Relaxed structures from a DFT study of interstitial O near the interface of Si4O5N2 on Si(001)

They can include metastable forms and reference structures, such as a clean host or a free molecule. Learned potentials proposed many of the starting structures, and made any amorphous part.

A periodic cell (H6N22O55Si154, charge +1, net moment 1 μB), relaxed in r2SCAN:
237
Lattice="11.5491 0 0 0 11.5491 0 -0.5436 -0.5228 28.8671" pbc="T T T"
O 10.887 7.331 0.138
Si 9.327 3.562 0.185
O 3.304 11.346 0.339
O 0.411 11.37 0.302
Si 10.315 11.422 0.499
O 5.126 6.028 0.597
Si 4.949 11.262 0.614
Si 2.115 3.607 0.698
Si 4.572 7.548 0.659
Si 5.096 3.274 0.794
Si 2.272 7.616 1.021
Si 9.469 7.573 1.001
O 9.907 4.738 1.111
Si 1.849 11.381 1.128
Si 9.541 1.761 1.757
O 5.549 8.075 1.856
Si 5.473 5.223 2.019
Si 9.57 9.653 1.974
Si 5.465 1.471 2.132
Si 1.803 5.579 2.086
Si 1.828 1.855 2.263
Si 5.542 9.67 2.29
Si 9.513 5.749 2.355
Si 1.825 9.447 2.393
Si 7.579 1.727 3.231
Si 11.325 1.91 3.388
Si 7.429 5.583 3.381
Si 7.626 9.669 3.39
Si 3.681 5.577 3.523
Si 11.349 9.508 3.531
Si 3.693 1.735 3.642
Si -0.065 5.677 3.57
Si 3.696 9.586 3.747
Si 7.513 3.65 4.723
Si 7.529 7.606 4.684
Si 7.585 -0.048 4.812
Si 11.36 -0.045 4.788
Si 3.707 3.701 4.929
Si 11.382 3.738 4.876
Si 3.726 7.533 4.89
Si 11.405 7.599 4.908
Si 3.648 -0.09 5.069
Si 5.669 -0.106 6.226
Si 9.474 -0.081 6.194
Si 1.754 3.697 6.247
Si 5.662 3.679 6.211
Si 9.418 3.717 6.169
Si 1.787 7.587 6.239
Si 5.675 7.57 6.18
Si 9.414 7.563 6.154
Si 1.667 -0.082 6.261
Si 5.66 5.637 7.546
Si 9.426 5.648 7.543
Si 9.446 9.507 7.52
Si 1.736 1.803 7.628
Si 5.635 1.782 7.599
Si 9.459 1.812 7.577
Si 1.756 5.647 7.586
Si 1.736 9.521 7.569
Si 5.637 9.495 7.552
Si 3.693 1.767 8.93
Si 7.544 1.772 8.949
Si 3.712 5.646 8.915
Si 7.541 5.646 8.949
Si 11.36 5.647 8.927
Si 3.677 9.521 8.886
Si 7.545 9.509 8.92
Si 11.362 9.503 8.909
Si 11.369 1.792 8.962
Si -0.167 -0.147 10.315
Si 3.676 -0.149 10.297
Si 7.53 -0.143 10.327
Si -0.169 3.709 10.293
Si 3.691 3.692 10.263
Si 7.525 3.697 10.274
Si -0.168 7.599 10.272
Si 3.669 7.608 10.253
Si 7.536 7.595 10.279
Si 1.775 3.667 11.635
Si 5.605 3.695 11.63
Si 9.441 3.652 11.615
Si 9.466 7.616 11.628
Si 5.589 7.668 11.613
Si 1.77 -0.163 11.689
Si 5.576 -0.148 11.674
Si 9.462 -0.147 11.684
Si 1.753 7.569 11.653
Si 9.481 5.621 12.837
Si 5.537 5.701 12.847
Si 5.568 1.771 13.019
Si 1.756 5.595 12.957
Si 1.75 1.762 13.057
Si 9.446 1.767 13.053
Si 1.806 9.469 13.08
Si 5.619 9.53 13.113
Si 9.451 9.502 13.074
Si 7.518 5.775 14.044
Si -0.215 5.436 14.246
Si 3.693 5.673 14.308
Si -0.183 1.707 14.44
Si 7.485 1.724 14.385
Si 3.677 1.814 14.437
Si -0.152 9.421 14.402
Si 3.714 9.462 14.527
Si 7.558 9.627 14.518
Si 7.322 3.856 15.283
Si -0.129 7.36 15.522
Si 7.525 7.549 15.588
Si 3.611 3.805 15.745
Si -0.188 -0.236 15.812
Si 3.735 -0.099 15.814
Si -0.266 3.609 15.831
Si 3.731 7.473 15.867
Si 7.618 -0.015 16.061
Si 9.059 3.845 16.751
Si 5.622 4.441 16.803
Si 9.481 7.071 16.773
Si 5.772 6.797 16.945
Si 1.682 6.862 16.917
Si 1.746 0.181 17.019
H 1.726 1.68 17.021
Si 1.701 4.359 17.067
Si 5.574 -0.048 17.32
N 9.275 5.416 17.402
Si 9.675 -0.051 17.491
O 8.298 2.747 17.782
O 1.364 7.818 18.216
O 5.355 10.098 18.206
O 6.041 3.945 18.346
N 5.643 1.335 18.437
N 9.757 7.616 18.409
O 1.978 3.696 18.549
O 6.265 6.974 18.501
O 9.454 10.211 18.452
O 10.227 1.089 18.562
Si 6.896 2.587 18.618
Si 9.68 5.99 18.945
Si 1.838 -0.068 19.351
O 11.11 5.42 19.45
Si 9.37 8.916 19.418
N 3.552 -0.121 19.612
O 3.409 8.644 19.553
Si 4.418 9.92 19.55
Si 1.799 8.351 19.673
Si 4.529 1.305 19.802
N 1.037 1.468 19.95
Si 7.114 7.049 19.885
Si 1.909 3.022 20.032
N 7.784 8.648 20.016
N 1.171 9.968 20.005
Si 10.863 1.292 20.065
O 7.395 2.303 20.12
N 8.455 5.904 20.112
N 3.47 2.507 20.576
O 1.332 7.084 20.666
O 10.364 8.994 20.747
O 7.548 -0.319 20.811
Si 0.419 5.683 20.812
O 5.399 9.688 20.812
O 10.134 2.471 20.911
H 6.114 6.82 20.928
O 10.629 -0.036 20.954
O 1.301 4.276 20.968
Si 7.003 9.727 21.074
Si 7.036 1.166 21.248
Si -0.091 10.143 21.162
N 5.354 1.141 21.356
Si 8.978 5.624 21.721
N 10.711 5.848 22.016
H 2.883 0.499 22.084
Si 3.86 1.592 22.08
O 8.59 4.136 22.216
Si 9.234 2.659 22.273
O 7.987 1.628 22.471
O 8.063 6.672 22.553
O 7.298 9.252 22.608
O 0.618 10.221 22.625
Si 7.205 7.798 23.321
O 5.614 7.416 23.376
O 10.159 2.475 23.576
O 3.911 2.023 23.654
Si 10.909 6.158 23.702
H 1.149 4.675 23.75
O 10.749 7.748 24.022
Si 1.032 10.795 24.108
H 7.007 4.379 24.34
N 0.808 5.457 24.295
O 2.519 -0.132 24.375
O 0.026 0.454 24.423
O 3.193 8.07 24.362
O 9.606 5.531 24.468
Si 4.683 7.514 24.695
Si 3.562 1 24.913
Si 10.577 1.621 24.878
N 7.81 7.735 24.926
N 0.857 9.437 25.133
N 7.056 4.943 25.178
Si 8.339 6.067 25.329
Si 10.873 8.722 25.318
O 4.914 0.255 25.406
O 4.558 6.04 25.399
O 9.773 9.892 25.438
O 9.312 0.922 25.624
Si 2.161 8.448 25.574
O -0.185 2.656 25.845
N 5.362 8.637 25.816
Si 1.266 5.506 25.956
Si 7.05 8.838 26.031
N 7.282 10.565 26.025
O 3.01 1.895 26.149
Si 5.685 5.146 26.18
O 1.76 7.02 26.241
Si 8.92 11.023 26.24
O 2.386 4.414 26.37
Si 5.928 -0.082 26.64
O 10.839 7.839 26.666
O 2.923 9.322 26.694
N 5.024 3.673 26.783
Si 3.336 3.263 26.992
N -0.099 5.169 26.983
N 8.807 6.115 26.966
Si -0.449 3.486 27.209
Si 4.44 9.101 27.172
O 6.467 1.306 27.291
O 6.248 6.023 27.441
Si 10.402 6.463 27.414
O 7.426 8.375 27.552
O 9.613 3.074 27.668
O 9.226 10.998 27.841
Si 5.989 2.743 27.906
N 5.081 10.548 27.871
Si 7.582 6.79 27.963
O 4.406 7.902 28.241
O 0.475 2.893 28.392
O 7.304 3.452 28.527
H 1.178 7.305 28.541
N 3.077 2.998 28.715

A periodic cell (H6N22O55Si154), relaxed in r2SCAN:
237
Lattice="11.5491 0 0 0 11.5491 0 -0.5436 -0.5228 28.8671" pbc="T T T"
O 10.929 7.272 0.162
O 6.559 3.236 0.304
O 3.281 11.326 0.276
O 0.367 11.353 0.268
Si 9.335 3.816 0.406
Si 10.269 11.406 0.468
Si 2.268 3.542 0.596
Si 4.924 11.265 0.583
O 5.173 6.007 0.652
Si 4.578 7.517 0.651
Si 9.472 7.436 0.985
Si 2.268 7.582 0.985
Si 5.14 3.32 1.087
Si 1.824 11.348 1.08
Si 9.486 1.785 1.746
O 5.522 8.089 1.85
Si 9.529 9.571 1.937
Si 1.747 5.514 1.967
Si 9.26 5.471 2.135
Si 5.397 1.391 2.225
Si 1.8 1.828 2.187
Si 5.366 5.316 2.181
Si 1.793 9.421 2.344
Si 5.504 9.689 2.268
Si 7.534 1.713 3.254
Si 11.296 1.86 3.35
Si 11.318 5.527 3.344
Si 7.347 5.614 3.441
Si 7.591 9.66 3.372
Si 11.313 9.45 3.487
Si 3.521 5.617 3.55
Si 3.599 1.717 3.666
Si 3.648 9.594 3.719
Si 7.457 3.643 4.731
Si 7.467 7.625 4.702
Si 11.324 11.451 4.748
Si 7.556 -0.064 4.811
Si 11.331 3.697 4.815
Si 11.304 7.475 4.761
Si 3.64 3.704 4.915
Si 3.628 7.561 4.892
Si 3.576 11.442 5.074
Si 9.381 3.696 6.146
Si 9.377 7.536 6.123
Si 9.45 -0.108 6.18
Si 1.686 3.685 6.223
Si 5.598 3.676 6.204
Si 1.662 7.543 6.181
Si 5.597 7.562 6.172
Si 5.619 11.428 6.207
Si 1.601 11.429 6.258
Si 5.61 5.631 7.539
Si 9.387 5.628 7.524
Si 1.644 9.473 7.54
Si 5.579 9.485 7.542
Si 9.418 9.479 7.502
Si 1.677 1.784 7.604
Si 5.588 1.768 7.581
Si 9.426 1.792 7.559
Si 1.699 5.631 7.566
Si 3.641 1.755 8.908
Si 7.504 1.762 8.929
Si 3.659 5.635 8.901
Si 7.501 5.632 8.934
Si 11.316 5.634 8.921
Si 3.605 9.495 8.856
Si 7.505 9.492 8.896
Si 11.311 9.488 8.918
Si 11.328 1.782 8.959
Si 3.655 3.679 10.249
Si 3.629 7.597 10.242
Si 3.627 -0.168 10.271
Si 7.496 -0.157 10.309
Si 11.342 -0.156 10.316
Si 7.495 3.684 10.265
Si 11.345 3.7 10.292
Si 7.504 7.584 10.268
Si 11.343 7.585 10.275
Si 9.408 3.648 11.614
Si 1.746 3.662 11.63
Si 5.571 3.688 11.619
Si 9.432 7.606 11.627
Si 5.556 7.661 11.597
Si 1.738 -0.169 11.683
Si 5.537 -0.159 11.651
Si 9.424 -0.151 11.682
Si 1.722 7.561 11.65
Si 9.456 5.615 12.843
Si 5.516 5.698 12.84
Si 5.542 1.76 13.009
Si 1.738 5.589 12.959
Si 1.728 1.758 13.055
Si 9.421 1.764 13.054
Si 1.785 9.464 13.076
Si 5.594 9.524 13.102
Si 9.426 9.495 13.071
Si 7.492 5.777 14.041
Si -0.231 5.441 14.245
Si 3.678 5.675 14.308
Si -0.2 1.71 14.436
Si 7.46 1.728 14.379
Si 3.657 1.813 14.435
Si -0.171 9.422 14.394
Si 3.697 9.459 14.525
Si 7.536 9.624 14.511
Si 7.313 3.861 15.287
Si -0.135 7.366 15.524
Si 7.515 7.55 15.592
Si 3.602 3.809 15.746
Si -0.191 -0.236 15.808
Si 3.727 -0.102 15.817
Si -0.273 3.614 15.831
Si 3.725 7.474 15.876
Si 7.614 -0.015 16.053
Si 9.061 3.861 16.741
Si 5.613 4.442 16.807
Si 9.48 7.087 16.771
Si 1.673 6.885 16.931
Si 1.741 0.164 17.031
Si 5.773 6.795 16.957
H 1.722 1.662 17.051
Si 1.694 4.372 17.064
Si 5.579 -0.046 17.309
N 9.289 5.429 17.407
Si 9.68 -0.038 17.478
O 8.302 2.76 17.773
O 1.363 7.853 18.233
O 5.367 10.104 18.208
N 5.656 1.337 18.431
O 6.038 3.947 18.352
N 9.78 7.633 18.41
O 10.244 1.123 18.531
O 1.982 3.699 18.545
O 6.289 6.961 18.513
O 9.476 10.235 18.464
Si 6.905 2.594 18.607
Si 9.717 6.003 18.939
Si 1.85 -0.064 19.37
O 11.151 5.44 19.448
Si 9.393 8.932 19.421
N 3.568 -0.112 19.618
O 3.42 8.66 19.559
Si 4.436 9.931 19.553
Si 1.812 8.371 19.692
Si 4.55 1.311 19.795
Si 7.152 7.046 19.887
Si 10.874 1.32 20.034
N 1.053 1.478 19.955
Si 1.934 3.027 20.025
N 7.806 8.653 20.011
O 7.418 2.309 20.107
N 8.508 5.912 20.122
N 1.195 9.984 20.079
N 3.494 2.516 20.569
O 1.374 7.091 20.678
O 7.567 -0.312 20.807
Si 0.465 5.69 20.808
O 10.375 9.019 20.765
O 5.42 9.694 20.814
O 10.599 -0.012 20.898
O 10.166 2.499 20.903
H 6.165 6.812 20.941
O 1.345 4.286 20.968
Si 7.026 9.733 21.069
Si 7.063 1.177 21.236
Si -0.107 10.194 21.191
N 5.382 1.154 21.347
Si 9.045 5.632 21.727
N 10.782 5.847 22.029
H 2.918 0.514 22.091
Si 3.892 1.608 22.074
O 8.641 4.148 22.228
Si 9.273 2.665 22.272
O 8.017 1.643 22.456
O 8.133 6.684 22.551
O 7.339 9.259 22.6
O 0.505 10.398 22.692
O 5.669 7.418 23.35
Si 7.259 7.801 23.307
O 3.955 2.054 23.644
O 10.192 2.448 23.577
H 1.374 4.748 23.7
Si 11.014 6.119 23.721
O 10.856 7.704 24.084
Si 0.992 10.906 24.183
H 7.104 4.401 24.283
N 0.913 5.406 24.315
O 3.25 8.09 24.308
O 2.493 -0.037 24.363
O 9.695 5.498 24.451
O 0.054 0.569 24.692
Si 4.726 7.503 24.662
Si 3.598 1.03 24.902
N 7.87 7.719 24.905
Si 10.457 1.67 24.967
N 7.147 4.95 25.13
N 0.901 9.481 25.124
O 4.906 0.18 25.333
O 4.626 6.011 25.338
Si 8.435 6.063 25.301
Si 10.939 8.731 25.344
O 9.814 9.886 25.414
O 9.167 0.886 25.546
Si 2.225 8.496 25.524
N 5.397 8.582 25.816
Si 1.428 5.522 25.966
Si 7.081 8.79 26.01
N 7.28 10.497 25.956
O 10.871 2.777 26.061
Si 5.775 5.153 26.126
O 3.133 1.934 26.163
O 1.861 7.062 26.192
Si 8.895 10.981 26.201
O 2.586 4.471 26.425
Si 5.935 -0.14 26.56
O 2.988 9.362 26.643
O 10.925 7.905 26.73
N 5.204 3.655 26.75
N 8.919 6.136 26.928
Si 3.514 3.27 27.04
N 0.071 5.248 27.002
O 6.536 1.256 27.083
Si 4.478 9.075 27.168
Si -0.3 3.611 27.384
O 6.333 6.017 27.396
Si 10.507 6.494 27.425
O 7.486 8.367 27.529
Si 6.424 2.767 27.622
O 7.923 3.349 27.848
N 5.113 10.537 27.849
O 9.201 10.994 27.797
Si 7.667 6.784 27.924
O 0.94 2.811 28.041
O 4.407 7.859 28.215
H 1.221 7.327 28.495
O 10.24 3.639 28.633
N 3.328 2.976 28.766

A periodic cell (H6N22O55Si154, charge +1, net moment 1 μB), relaxed in r2SCAN:
237
Lattice="11.5491 0 0 0 11.5491 0 -0.5436 -0.5228 28.8671" pbc="T T T"
O 10.887 7.282 0.145
Si 9.207 4.049 0.293
O 0.424 11.214 0.319
O 3.324 11.279 0.367
Si 10.33 11.228 0.549
O 5.155 6.026 0.566
Si 4.58 7.541 0.625
Si 4.973 11.257 0.635
Si 2.165 3.563 0.657
O 9.284 2.521 0.782
Si 5.167 3.279 0.773
Si 9.438 7.39 0.981
Si 2.281 7.566 1.009
Si 1.862 11.292 1.142
O 5.565 8.061 1.818
Si 9.567 1.453 1.987
Si 5.463 5.221 2.004
Si 1.808 5.512 2.045
Si 9.556 9.456 1.999
Si 5.498 1.469 2.129
Si 1.829 1.796 2.227
Si 9.384 5.446 2.169
Si 5.558 9.64 2.3
Si 1.839 9.368 2.418
Si 7.564 1.607 3.344
Si 7.4 5.531 3.381
Si 11.396 5.504 3.405
Si 7.623 9.59 3.423
Si 11.387 1.79 3.473
Si 3.665 5.534 3.507
Si 11.351 9.395 3.538
Si 3.699 1.696 3.615
Si 3.712 9.526 3.757
Si 7.503 3.594 4.738
Si 7.505 7.531 4.701
Si 11.358 7.431 4.821
Si 11.372 11.378 4.826
Si 3.702 3.654 4.916
Si 11.382 3.668 4.873
Si 3.713 7.47 4.893
Si 7.556 11.393 4.888
Si 3.647 11.416 5.055
Si 9.407 7.485 6.141
Si 5.647 3.628 6.217
Si 1.752 3.655 6.242
Si 9.416 3.661 6.17
Si 1.74 7.487 6.191
Si 5.653 7.502 6.194
Si 9.475 11.396 6.221
Si 1.68 11.388 6.274
Si 5.637 11.368 6.265
Si 9.421 5.588 7.549
Si 1.718 9.425 7.549
Si 9.444 9.429 7.523
Si 1.726 1.748 7.617
Si 5.622 1.73 7.606
Si 9.454 1.757 7.581
Si 1.752 5.59 7.592
Si 5.646 5.578 7.562
Si 5.609 9.421 7.575
Si 3.677 1.722 8.93
Si 3.701 5.599 8.929
Si 11.355 5.601 8.931
Si 3.647 9.447 8.892
Si 11.357 9.449 8.909
Si 7.536 9.453 8.92
Si 7.535 1.728 8.951
Si 11.365 1.749 8.962
Si 7.534 5.597 8.955
Si 3.68 3.646 10.269
Si -0.175 3.667 10.296
Si 7.518 3.652 10.28
Si 7.527 7.548 10.287
Si -0.173 7.554 10.278
Si 3.657 7.556 10.273
Si 3.656 11.348 10.288
Si -0.174 11.357 10.311
Si 7.521 11.358 10.323
Si 1.766 3.635 11.642
Si 9.435 3.62 11.618
Si 5.595 3.661 11.634
Si 5.582 7.635 11.621
Si 9.46 7.584 11.632
Si 1.758 -0.196 11.691
Si 5.562 -0.185 11.666
Si 9.454 -0.179 11.681
Si 1.741 7.534 11.667
Si 9.476 5.591 12.839
Si 5.529 5.67 12.852
Si 5.558 1.737 13.019
Si 1.748 5.564 12.966
Si 1.74 1.733 13.06
Si 9.44 1.737 13.053
Si 1.798 9.442 13.085
Si 5.611 9.503 13.115
Si 9.444 9.475 13.076
Si 7.512 5.758 14.043
Si -0.222 5.42 14.253
Si 3.684 5.656 14.314
Si -0.191 1.693 14.443
Si 7.477 1.707 14.384
Si 3.666 1.796 14.439
Si -0.161 9.408 14.407
Si 3.706 9.447 14.532
Si 7.552 9.613 14.519
Si 7.318 3.842 15.283
Si -0.134 7.348 15.526
Si 7.521 7.535 15.585
Si 3.599 3.791 15.749
Si -0.192 -0.245 15.814
Si 3.726 -0.112 15.821
Si -0.273 3.599 15.836
Si 3.724 7.462 15.871
Si 7.615 -0.025 16.063
Si 9.054 3.846 16.754
Si 5.612 4.438 16.795
Si 9.476 7.068 16.776
Si 5.769 6.792 16.945
Si 1.674 6.87 16.93
Si 1.738 0.173 17.029
H 1.722 1.672 17.023
Si 1.691 4.362 17.07
Si 5.57 -0.045 17.319
N 9.27 5.415 17.413
Si 9.676 -0.04 17.488
O 8.287 2.747 17.777
O 1.36 7.842 18.222
O 5.347 10.106 18.209
O 6.03 3.955 18.34
N 5.637 1.343 18.431
N 9.759 7.623 18.409
O 10.225 1.118 18.545
O 6.267 6.972 18.5
O 9.477 10.224 18.455
Si 6.885 2.599 18.611
O 1.962 3.704 18.553
Si 9.678 5.997 18.952
Si 1.827 -0.054 19.366
Si 9.377 8.927 19.418
O 11.109 5.431 19.459
N 3.543 -0.105 19.613
O 3.401 8.663 19.563
Si 4.412 9.937 19.555
Si 1.792 8.371 19.683
Si 4.522 1.319 19.795
Si 7.114 7.068 19.884
N 1.026 1.485 19.959
Si 1.902 3.038 20.038
N 7.783 8.67 19.998
N 1.166 9.987 20.04
Si 10.847 1.319 20.055
O 7.383 2.341 20.117
N 8.458 5.927 20.124
N 3.468 2.528 20.568
O 1.337 7.099 20.67
O 7.545 -0.281 20.768
Si 0.421 5.704 20.817
O 10.36 9.012 20.758
O 5.403 9.711 20.811
O 10.586 -0.018 20.917
O 10.127 2.495 20.918
H 6.116 6.848 20.93
O 1.3 4.294 20.977
Si 7.01 9.764 21.048
Si 7.03 1.194 21.232
Si -0.116 10.183 21.175
N 5.35 1.157 21.344
Si 8.986 5.661 21.735
N 10.722 5.898 22.023
H 2.881 0.537 22.089
Si 3.866 1.622 22.074
O 8.6 4.17 22.228
Si 9.222 2.683 22.279
O 7.969 1.655 22.462
O 8.074 6.722 22.556
O 7.335 9.317 22.583
O 0.55 10.354 22.653
O 5.629 7.509 23.347
Si 7.223 7.87 23.305
O 3.943 2.065 23.643
O 10.116 2.473 23.596
H 1.238 4.789 23.709
Si 10.938 6.215 23.706
O 10.772 7.796 24.078
Si 1.007 10.907 24.133
H 7.053 4.432 24.313
N 0.858 5.539 24.273
O 3.22 8.189 24.319
O 2.515 -0.056 24.356
O 9.627 5.578 24.449
O 0.044 0.574 24.555
Si 4.694 7.595 24.663
Si 3.569 1.058 24.907
N 7.821 7.812 24.908
Si 10.517 1.699 24.951
N 7.072 5.018 25.136
N 0.866 9.529 25.13
O 4.557 6.101 25.328
Si 8.358 6.143 25.292
O 4.904 0.307 25.436
Si 10.896 8.803 25.352
Si 2.196 8.568 25.539
O 9.783 9.965 25.459
O 9.29 0.978 25.735
N 5.374 8.685 25.815
O -0.397 2.82 25.919
Si 1.346 5.621 25.925
Si 7.057 8.896 26.032
N 7.287 10.622 26.047
O 2.991 1.97 26.115
Si 5.686 5.216 26.119
O 1.835 7.133 26.205
Si 8.922 11.055 26.31
O 2.426 4.498 26.369
Si 5.94 -0.017 26.66
N 5.028 3.741 26.736
O 10.884 7.971 26.736
O 2.955 9.444 26.657
N 8.842 6.233 26.913
Si 3.356 3.318 26.97
N 0.004 5.33 26.958
Si 4.45 9.158 27.167
O 6.487 1.387 27.273
Si -0.394 3.693 27.269
O 6.24 6.132 27.355
Si 10.437 6.556 27.398
O 7.438 8.44 27.557
Si 6.028 2.846 27.851
Si 7.588 6.844 27.914
N 5.107 10.59 27.891
O 9.223 10.957 27.912
O 9.758 3.755 28.026
O 4.359 7.948 28.226
O 0.584 2.913 28.288
O 7.295 3.73 28.317
H 1.184 7.3 28.539
N 3.14 2.985 28.696

A periodic cell (H6N22O55Si154), relaxed in r2SCAN:
237
Lattice="11.5491 0 0 0 11.5491 0 -0.5436 -0.5228 28.8671" pbc="T T T"
O 10.95 7.376 0.108
Si 9.429 3.809 0.314
O 0.41 11.388 0.313
O 3.317 11.351 0.32
Si 10.314 11.461 0.513
O 5.112 6.041 0.586
Si 4.6 7.576 0.636
Si 4.96 11.278 0.622
Si 2.193 3.606 0.688
Si 5.147 3.285 0.815
Si 9.506 7.528 0.975
Si 2.313 7.637 1.013
Si 1.863 11.389 1.125
Si 9.558 1.844 1.785
O 5.591 8.088 1.825
Si 9.831 5.48 1.924
Si 5.427 5.236 2.025
Si 9.567 9.629 1.974
Si 5.478 1.475 2.141
Si 1.934 5.571 2.051
Si 1.847 1.858 2.247
Si 5.553 9.678 2.278
Si 1.831 9.456 2.378
O 8.59 4.922 2.819
Si 7.568 1.75 3.271
Si 11.345 1.88 3.394
Si 0.038 5.591 3.412
Si 7.625 9.657 3.392
Si 7.22 5.497 3.517
Si 11.354 9.478 3.516
Si 3.697 1.732 3.648
Si 3.706 5.576 3.563
Si 3.706 9.575 3.735
Si 7.505 7.586 4.674
Si 7.579 -0.058 4.812
Si 11.358 -0.078 4.779
Si 11.343 3.725 4.834
Si 11.376 7.514 4.802
Si 7.348 3.586 4.865
Si 3.668 3.682 4.947
Si 3.713 7.535 4.896
Si 3.642 11.449 5.058
Si 9.412 7.521 6.115
Si 9.472 -0.098 6.188
Si 1.697 3.686 6.238
Si 9.368 3.716 6.15
Si 1.74 7.545 6.196
Si 5.658 7.545 6.19
Si 5.656 11.418 6.229
Si 1.661 -0.108 6.253
Si 5.545 3.62 6.333
Si 9.408 5.631 7.539
Si 1.705 9.483 7.54
Si 9.443 9.474 7.492
Si 1.705 1.782 7.617
Si 9.442 1.803 7.562
Si 1.731 5.632 7.579
Si 5.629 5.624 7.578
Si 5.623 9.471 7.556
Si 5.585 1.713 7.661
Si 3.678 5.635 8.93
Si 11.342 5.633 8.927
Si 3.646 9.491 8.872
Si 7.544 9.487 8.908
Si 11.348 9.484 8.9
Si 3.64 1.729 8.959
Si 7.532 1.754 8.952
Si 11.346 1.777 8.96
Si 7.527 5.631 8.955
Si -0.187 -0.165 10.312
Si 7.525 -0.166 10.324
Si -0.182 3.696 10.293
Si 3.674 3.673 10.268
Si 7.517 3.68 10.278
Si -0.183 7.588 10.273
Si 3.646 7.597 10.262
Si 7.527 7.584 10.283
Si 3.639 11.36 10.306
Si 9.431 3.642 11.618
Si 1.761 3.656 11.639
Si 5.593 3.683 11.628
Si 9.457 7.606 11.633
Si 5.577 7.66 11.609
Si 1.745 -0.184 11.699
Si 5.561 -0.165 11.662
Si 9.451 -0.16 11.69
Si 1.735 7.561 11.661
Si 9.475 5.612 12.842
Si 5.534 5.693 12.844
Si 5.562 1.755 13.013
Si 1.749 5.585 12.963
Si 1.74 1.751 13.06
Si 9.439 1.759 13.056
Si 1.79 9.457 13.092
Si 5.611 9.521 13.113
Si 9.444 9.491 13.082
Si 7.511 5.773 14.042
Si -0.22 5.433 14.247
Si 3.692 5.668 14.304
Si -0.189 1.705 14.441
Si 7.477 1.721 14.382
Si 3.674 1.808 14.431
Si -0.162 9.415 14.411
Si 3.709 9.456 14.527
Si 7.551 9.622 14.519
Si 7.325 3.855 15.284
Si -0.131 7.355 15.526
Si 7.525 7.545 15.592
Si 3.612 3.802 15.743
Si -0.187 -0.236 15.815
Si 3.74 -0.102 15.813
Si -0.267 3.608 15.834
Si 3.734 7.468 15.867
Si 7.624 -0.017 16.059
Si 9.065 3.852 16.746
Si 5.622 4.441 16.8
Si 9.483 7.076 16.772
Si 5.776 6.794 16.949
Si 1.686 6.864 16.913
Si 1.752 0.185 17.014
H 1.734 1.683 17.022
Si 1.703 4.363 17.058
Si 5.584 -0.045 17.31
N 9.278 5.421 17.409
Si 9.682 -0.043 17.485
O 8.306 2.751 17.779
O 1.377 7.828 18.214
O 5.366 10.105 18.206
O 6.044 3.949 18.347
N 5.657 1.338 18.432
N 9.773 7.624 18.41
O 1.984 3.705 18.546
O 6.273 6.974 18.509
O 9.475 10.224 18.46
O 10.238 1.102 18.556
Si 6.904 2.595 18.609
Si 9.695 5.997 18.943
Si 1.85 -0.057 19.343
Si 9.39 8.925 19.418
O 11.127 5.428 19.451
Si 4.431 9.931 19.549
N 3.564 -0.112 19.614
O 3.422 8.655 19.557
Si 1.812 8.363 19.668
Si 4.545 1.312 19.792
N 1.05 1.48 19.949
Si 7.132 7.059 19.885
Si 1.925 3.032 20.024
N 7.801 8.659 20.012
N 1.185 9.979 20.006
Si 10.874 1.307 20.054
O 7.406 2.323 20.115
N 8.477 5.918 20.119
N 3.489 2.522 20.564
O 1.355 7.094 20.664
O 7.565 -0.3 20.797
Si 0.442 5.694 20.806
O 10.381 9.01 20.753
O 5.417 9.702 20.81
O 10.634 -0.02 20.943
O 10.15 2.488 20.906
H 6.141 6.834 20.938
O 1.323 4.288 20.967
Si 7.022 9.746 21.062
Si 7.054 1.184 21.238
Si -0.077 10.166 21.161
N 5.372 1.152 21.346
Si 9.008 5.646 21.725
N 10.744 5.869 22.015
H 2.898 0.533 22.087
Si 3.884 1.617 22.07
O 8.617 4.159 22.223
Si 9.254 2.678 22.269
O 8.005 1.647 22.462
O 8.101 6.7 22.557
O 7.328 9.284 22.598
O 0.636 10.285 22.622
Si 7.242 7.832 23.315
O 5.654 7.444 23.371
O 3.959 2.059 23.638
O 10.178 2.494 23.571
H 1.224 4.74 23.728
Si 10.959 6.196 23.696
O 10.796 7.79 24.007
Si 1.073 10.854 24.103
H 7.059 4.418 24.338
N 0.865 5.504 24.286
O 3.241 8.111 24.346
O 2.566 -0.084 24.367
O 0.076 0.515 24.446
O 9.656 5.573 24.463
Si 4.727 7.548 24.693
Si 3.611 1.049 24.908
Si 10.603 1.668 24.888
N 7.853 7.784 24.916
N 0.903 9.487 25.113
N 7.106 4.988 25.172
Si 8.385 6.115 25.317
Si 10.917 8.777 25.296
O 4.961 0.319 25.424
O 4.606 6.072 25.395
O 9.813 9.946 25.422
O 9.346 0.969 25.642
Si 2.211 8.504 25.556
N 5.404 8.678 25.805
O -0.194 2.723 25.854
Si 1.341 5.558 25.947
Si 7.088 8.888 26.021
N 7.316 10.616 26.021
O 3.046 1.96 26.12
Si 5.736 5.182 26.181
O 1.821 7.076 26.225
Si 8.955 11.063 26.246
O 2.458 4.467 26.378
O 10.893 7.902 26.647
Si 5.973 -0.025 26.664
O 2.973 9.386 26.667
N 5.096 3.709 26.804
N 8.862 6.175 26.947
Si 3.404 3.3 26.996
N -0.028 5.238 26.965
Si -0.38 3.566 27.22
Si 4.482 9.145 27.165
O 6.527 1.357 27.322
O 6.298 6.069 27.432
Si 10.461 6.523 27.384
O 7.47 8.426 27.538
O 9.693 3.268 27.774
O 9.251 11.025 27.842
Si 7.63 6.842 27.947
N 5.12 10.587 27.876
Si 6.075 2.802 27.956
O 4.431 7.924 28.209
O 0.566 2.936 28.36
H 1.229 7.291 28.524
O 7.377 3.538 28.586
N 3.147 2.98 28.697
